Relaxed structures: R-3m Ba3Nb2O8(0001) on R-3m Cs2O(0001)

4 cells of Ba3Nb2O8(0001) on 9 of Cs2O(0001), with [2-1-10] along [1-210]; the film is strained by +3.8% and +3.8% in the plane and −2.4% along its normal. The learned potential PET-MAD placed the film on the substrate, for up to three pairs of terminations. DFT then relaxed up to 6 Å on each side of the interface, with the rest of the substrate held and the rest of the film rigid, and the same atoms of each slab alone.

The interface (36 Ba, 54 Cs, 24 Nb and 123 O atoms), relaxed in r2SCAN+rVV10:
237
Lattice="12.464 0 0 -6.232 10.7941 0 0 0 51.2" pbc="T T F"
Cs 0.005 0.002 6.688
Cs 4.16 0.002 6.688
Cs 8.315 0.002 6.688
Cs -2.072 3.6 6.688
Cs 2.083 3.6 6.688
Cs 6.237 3.6 6.688
Cs -4.149 7.198 6.688
Cs 0.005 7.198 6.688
Cs 4.16 7.198 6.688
O -0.001 2.414 8.238
O 4.153 2.414 8.238
O 8.308 2.414 8.238
O -2.079 6.012 8.238
O 2.076 6.012 8.238
O 6.231 6.012 8.238
O -4.156 9.61 8.238
O -0.001 9.61 8.238
O 4.153 9.61 8.238
Cs 2.085 1.201 9.705
Cs 6.239 1.201 9.705
Cs 10.394 1.201 9.705
Cs 0.007 4.799 9.705
Cs 4.162 4.799 9.705
Cs 8.317 4.799 9.705
Cs -2.07 8.397 9.705
Cs 2.085 8.397 9.705
Cs 6.239 8.397 9.705
Cs 0 2.399 13.02
Cs 4.155 2.399 13.02
Cs 8.309 2.399 13.02
Cs -2.077 5.997 13.02
Cs 2.077 5.997 13.02
Cs 6.232 5.997 13.02
Cs -4.155 9.595 13.02
Cs 0 9.595 13.02
Cs 4.155 9.595 13.02
O 2.077 1.199 14.537
O 6.232 1.199 14.537
O 10.387 1.199 14.537
O 0 4.797 14.537
O 4.155 4.797 14.537
O 8.309 4.797 14.537
O -2.077 8.395 14.537
O 2.077 8.395 14.537
O 6.232 8.395 14.537
Cs 0 0 16.053
Cs 4.155 0 16.053
Cs 8.309 0 16.053
Cs -2.077 3.598 16.053
Cs 2.077 3.598 16.053
Cs 6.232 3.598 16.053
Cs -4.155 7.196 16.053
Cs 0 7.196 16.053
Cs 4.155 7.196 16.053
Cs 8.498 4.92 19.147
Cs 6.229 1.02 19.242
Cs 4.085 4.93 19.299
Cs 10.42 1.152 19.371
Cs 5.982 8.444 19.701
Cs 0.002 5.018 19.795
Cs 2.305 1.024 20.018
O 6.232 3.539 20.181
Cs -1.831 8.419 20.49
O -4.164 7.279 20.598
O 2.164 3.774 20.716
O -2.029 3.555 20.791
O 8.091 0.039 20.874
O 12.388 0.021 20.886
Cs 2.052 8.125 21.001
Cs 8.184 2.503 21.964
Cs 6.605 5.804 22.227
Cs 4.377 3.057 22.379
Cs 0.173 2.445 22.51
O -0.282 7.394 22.7
O 3.299 0.596 22.766
O 4.53 7.503 22.783
Cs -4.647 9.255 22.815
Cs -2.368 5.47 22.939
Cs 4.221 10.273 22.898
Cs -0.269 10.463 23.186
Cs 2.199 5.616 23.556
Ba 2.938 1.29 25.136
Ba 5.318 7.365 25.152
Ba -0.615 7.469 25.162
Ba 8.728 1.6 25.376
O 4.69 4.632 25.387
O 11.367 1.868 25.479
O -3.667 7.201 25.484
O 5.696 1.793 25.626
O 1.363 3.654 25.717
O -1.448 4.828 25.733
O 1.135 9.812 25.667
O -5.13 9.816 25.875
O 7.634 3.921 26.047
O -2.129 9.675 26.031
O 2.519 7.112 26.053
O 4.101 9.639 26.099
Nb -0.395 3.408 26.268
Nb 5.835 3.514 26.319
Nb -3.711 8.768 26.447
Nb 2.474 8.89 26.565
O 5.61 6.802 27.63
O 2.492 1.422 27.659
O 8.773 1.387 27.681
O -0.663 6.978 27.658
Ba 11.992 0.113 27.827
Ba 9.053 5.462 27.787
Ba 2.887 5.045 27.859
Ba -0.401 10.593 27.956
O -0.513 3.114 28.102
O 5.295 3.468 28.095
O -3.815 8.285 28.224
O 2.044 9.056 28.333
Nb 5.736 6.961 29.447
Nb 2.603 1.562 29.465
Nb 8.842 1.563 29.501
Nb -0.503 6.972 29.468
O 4.111 0.621 30.027
O 10.343 0.621 30.027
O 1.042 0.739 30.034
O 7.274 0.739 30.034
O 2.678 3.342 30.029
O 8.911 3.342 30.029
O 0.995 6.018 30.027
O 7.227 6.018 30.027
O -2.074 6.136 30.034
O 4.158 6.136 30.034
O -0.438 8.739 30.029
O 5.795 8.739 30.029
Ba -0.508 3.369 30.754
Ba 5.724 3.369 30.754
Ba -3.624 8.766 30.754
Ba 2.608 8.766 30.754
Ba 2.608 5.168 32.042
Ba 8.84 5.168 32.042
Ba -0.508 10.565 32.042
Ba 5.724 10.565 32.042
O 4.186 2.383 32.766
O 10.418 2.383 32.766
O 1.113 2.519 32.763
O 7.345 2.519 32.763
O -0.586 5.192 32.768
O 5.646 5.192 32.768
O 1.07 7.78 32.766
O 7.302 7.78 32.766
O -2.003 7.916 32.763
O 4.229 7.916 32.763
O -3.702 10.589 32.768
O 2.53 10.589 32.768
Nb 2.61 1.568 33.34
Nb 8.842 1.568 33.34
Nb -0.506 6.965 33.34
Nb 5.726 6.965 33.34
O 2.604 5.163 34.575
O 8.836 5.163 34.575
O -0.512 10.56 34.575
O 5.72 10.56 34.575
Ba -0.504 3.369 34.872
Ba 5.728 3.369 34.872
Ba -3.62 8.766 34.872
Ba 2.612 8.766 34.872
O 2.607 1.568 35.167
O 8.839 1.568 35.167
O -0.509 6.965 35.167
O 5.723 6.965 35.167
Nb 2.609 5.166 36.403
Nb 8.841 5.166 36.403
Nb -0.507 10.563 36.403
Nb 5.725 10.563 36.403
O -0.437 1.543 36.976
O 5.795 1.543 36.976
O -2.121 4.219 36.974
O 4.111 4.219 36.974
O 1.042 4.337 36.981
O 7.274 4.337 36.981
O -3.554 6.94 36.976
O 2.679 6.94 36.976
O -5.237 9.616 36.974
O 0.995 9.616 36.974
O -2.074 9.734 36.981
O 4.158 9.734 36.981
Ba 2.608 1.57 37.701
Ba 8.84 1.57 37.701
Ba -0.508 6.967 37.701
Ba 5.724 6.967 37.701
Ba -0.508 3.369 38.989
Ba 5.724 3.369 38.989
Ba -3.624 8.766 38.989
Ba 2.608 8.766 38.989
O 1.07 0.584 39.713
O 7.302 0.584 39.713
O 4.229 0.72 39.71
O 10.461 0.72 39.71
O 2.53 3.393 39.715
O 8.762 3.393 39.715
O -2.046 5.981 39.713
O 4.186 5.981 39.713
O 1.113 6.117 39.71
O 7.345 6.117 39.71
O -0.586 8.79 39.715
O 5.646 8.79 39.715
Nb 2.61 5.166 40.268
Nb 8.841 5.166 40.268
Nb -0.507 10.563 40.268
Nb 5.726 10.563 40.268
O -0.506 3.335 41.493
O 5.726 3.335 41.493
O -3.622 8.732 41.493
O 2.61 8.732 41.493
Ba 2.603 1.581 41.935
Ba 8.835 1.581 41.935
Ba -0.513 6.978 41.935
Ba 5.719 6.978 41.935
O 2.616 5.158 42.101
O 8.848 5.158 42.101
O -0.5 10.556 42.101
O 5.732 10.556 42.101
Nb -0.512 3.368 43.329
Nb 5.72 3.368 43.329
Nb -3.628 8.765 43.329
Nb 2.604 8.765 43.329
O 0.697 2.09 43.923
O 6.929 2.09 43.923
O 4.003 2.969 43.915
O 10.235 2.969 43.915
O -0.003 5.062 43.895
O 6.229 5.062 43.895
O -2.419 7.487 43.923
O 3.813 7.487 43.923
O 0.887 8.366 43.915
O 7.119 8.366 43.915
O -3.119 10.459 43.895
O 3.113 10.459 43.895
Ba 2.604 5.167 44.493
Ba 8.836 5.167 44.493
Ba -0.512 10.564 44.493
Ba 5.72 10.564 44.493

The strained slab of R-3m Ba3Nb2O8(0001) alone (36 Ba, 24 Nb and 96 O atoms), relaxed in r2SCAN+rVV10:
156
Lattice="12.464 0 0 -6.232 10.7941 0 0 0 33.6" pbc="T T F"
Ba 2.687 1.659 7.197
Ba 8.915 1.66 7.197
Ba -0.427 7.01 7.196
Ba 5.807 7.008 7.197
O -1.628 4.632 7.529
O 4.602 4.631 7.53
O -4.689 10.066 7.519
O 1.544 10.065 7.517
O -0.954 1.709 7.812
O 5.282 1.709 7.812
O -4.07 7.12 7.796
O 2.159 7.12 7.797
O 1.277 3.805 7.927
O 7.508 3.808 7.932
O -1.803 9.165 7.936
O 4.43 9.161 7.938
Nb -3.588 8.828 8.341
Nb 2.644 8.826 8.341
Nb -0.495 3.424 8.352
Nb 5.736 3.425 8.355
O 2.417 1.504 9.568
O 8.65 1.503 9.568
O -0.682 6.876 9.569
O 5.553 6.873 9.569
Ba -0.255 10.548 9.747
Ba 5.976 10.55 9.746
Ba 2.835 5.157 9.755
Ba 9.069 5.16 9.755
O -0.883 3.572 10.147
O 5.343 3.571 10.148
O -3.988 8.97 10.135
O 2.241 8.97 10.135
Nb 2.594 1.56 11.392
Nb 8.826 1.56 11.392
Nb -0.522 6.955 11.392
Nb 5.71 6.955 11.392
O 4.093 0.618 11.944
O 10.325 0.618 11.944
O 2.661 3.339 11.946
O 8.893 3.339 11.946
O 0.977 6.015 11.944
O 7.209 6.015 11.944
O -0.455 8.736 11.946
O 5.777 8.736 11.946
O 1.025 0.736 11.951
O 7.257 0.736 11.951
O -2.091 6.133 11.951
O 4.141 6.133 11.951
Ba -0.525 3.366 12.671
Ba 5.707 3.366 12.671
Ba -3.641 8.763 12.671
Ba 2.591 8.763 12.671
Ba 2.591 5.165 13.96
Ba 8.823 5.165 13.96
Ba -0.525 10.562 13.96
Ba 5.707 10.562 13.96
O 4.169 2.38 14.683
O 10.401 2.38 14.683
O 1.096 2.517 14.68
O 7.328 2.517 14.68
O -0.604 5.189 14.685
O 5.628 5.189 14.685
O 1.053 7.777 14.683
O 7.285 7.777 14.683
O -2.02 7.914 14.68
O 4.212 7.914 14.68
O -3.72 10.586 14.685
O 2.513 10.586 14.685
Nb 2.592 1.565 15.257
Nb 8.824 1.565 15.257
Nb -0.524 6.962 15.257
Nb 5.708 6.962 15.257
O 2.587 5.16 16.492
O 8.819 5.16 16.492
O -0.529 10.557 16.492
O 5.703 10.557 16.492
Ba -0.521 3.366 16.789
Ba 5.711 3.366 16.789
Ba -3.637 8.763 16.789
Ba 2.595 8.763 16.789
O 2.59 1.565 17.084
O 8.822 1.565 17.084
O -0.526 6.962 17.084
O 5.706 6.962 17.084
Nb 2.592 5.163 18.32
Nb 8.824 5.163 18.32
Nb -0.524 10.56 18.32
Nb 5.708 10.56 18.32
O -0.455 1.54 18.893
O 5.777 1.54 18.893
O -2.139 4.216 18.891
O 4.093 4.216 18.891
O 1.025 4.334 18.898
O 7.257 4.334 18.898
O -3.571 6.937 18.893
O 2.661 6.937 18.893
O -5.255 9.613 18.891
O 0.977 9.613 18.891
O -2.091 9.731 18.898
O 4.141 9.731 18.898
Ba 2.591 1.567 19.618
Ba 8.823 1.567 19.618
Ba -0.525 6.964 19.618
Ba 5.707 6.964 19.618
Ba -0.525 3.366 20.906
Ba 5.707 3.366 20.906
Ba -3.641 8.763 20.906
Ba 2.591 8.763 20.906
O 1.053 0.581 21.63
O 7.285 0.581 21.63
O 4.212 0.718 21.627
O 10.444 0.718 21.627
O 2.513 3.39 21.632
O 8.745 3.39 21.632
O -2.063 5.978 21.63
O 4.169 5.978 21.63
O 1.096 6.115 21.627
O 7.328 6.115 21.627
O -0.603 8.787 21.632
O 5.629 8.787 21.632
Nb 2.592 5.163 22.186
Nb 8.824 5.163 22.186
Nb -0.524 10.56 22.186
Nb 5.708 10.56 22.186
O -0.523 3.332 23.41
O 5.709 3.332 23.41
O -3.639 8.729 23.41
O 2.593 8.729 23.41
Ba 2.586 1.578 23.852
Ba 8.818 1.578 23.852
Ba -0.53 6.976 23.852
Ba 5.702 6.976 23.852
O 2.599 5.156 24.018
O 8.831 5.156 24.018
O -0.517 10.553 24.018
O 5.715 10.553 24.018
Nb -0.529 3.365 25.246
Nb 5.703 3.365 25.246
Nb -3.645 8.762 25.246
Nb 2.587 8.762 25.246
O 0.68 2.087 25.841
O 6.912 2.087 25.841
O 3.985 2.966 25.832
O 10.217 2.966 25.832
O -0.02 5.059 25.812
O 6.212 5.059 25.812
O -2.436 7.484 25.841
O 3.796 7.484 25.841
O 0.869 8.363 25.832
O 7.101 8.363 25.832
O -3.136 10.456 25.812
O 3.096 10.456 25.812
Ba 2.587 5.164 26.41
Ba 8.819 5.164 26.41
Ba -0.529 10.562 26.41
Ba 5.703 10.562 26.41
